Crystal record: SrAu2SnSe3S (P1)

SrAu2SnSe3S was derived from SrAu2SnSe4 (I222; itself a constructed crystal) by replacing 25% of the Se by S in an ordered pattern.

Method
We optimised the atoms and lattice with plane-wave PBEsol in GPAW. We then ran the hybrid HSE06 (VASP) on the result. For comparison we relaxed it with the machine-learned potential PET-MAD-S 1.6.

Computing times, on virtual CPUs of a shared Intel Xeon server
Method | k-points | One run
PBEsol (GPAW) | 5×5×5 | 3.7 min on 4 CPUs
r2SCAN (VASP) | 5×5×5 | not given
MVS (VASP) | 5×5×5 | not given
r2SCANh (VASP) | 3×3×3 | not given
HSE06 (VASP) | 3×3×3 | not given
PET-MAD-S 1.6 | n/a | under 1 s on 1 CPU
One run is the wall time to compute the 8-atom cell from scratch, at fixed geometry with those k-points, plus any analysis of its bands, orbitals and charges, which differs between methods.

The formation energy's elemental references include the S8 molecule.

Structure
Triclinic, P1 (No. 1), with a = 6.442 Å, b = 6.458 Å, c = 6.598 Å, α = 102.7°, β = 106.6°, γ = 117.4°
S (0.489, 0.626, 0.523)
Se (0.527, 0.036, 0.130), (0.089, 0.975, 0.487), (0.909, 0.389, 0.875)
Sr (0.968, 0.949, 0.977)
Sn (0.506, 0.006, 0.506)
Au (0.200, 0.513, 0.690), (0.813, 0.506, 0.311)

Properties
Band gap (eV): PBEsol gives 0.63, HSE06 gives 1.33
Formation energy (eV/atom): PBEsol gives −0.639, PET-MAD-S 1.6 gives −0.781
Volume per atom (Å³): PBEsol gives 26.62, PET-MAD-S 1.6 gives 27.78
Bulk modulus (GPa): PET-MAD-S 1.6 gives 25
Harmonic-mean electron mass (m_e): PBEsol gives 0.399
Harmonic-mean hole mass (m_e): PBEsol gives 0.52

In PBEsol the gap is indirect; the valence edge is mainly Au s and Au d. r2SCAN in the program VASP disagrees on the harmonic-mean hole mass, giving 0.74 m_e.

Stability
At 0 K, PET-MAD-S 1.6 finds a vibration that is very soft or unstable.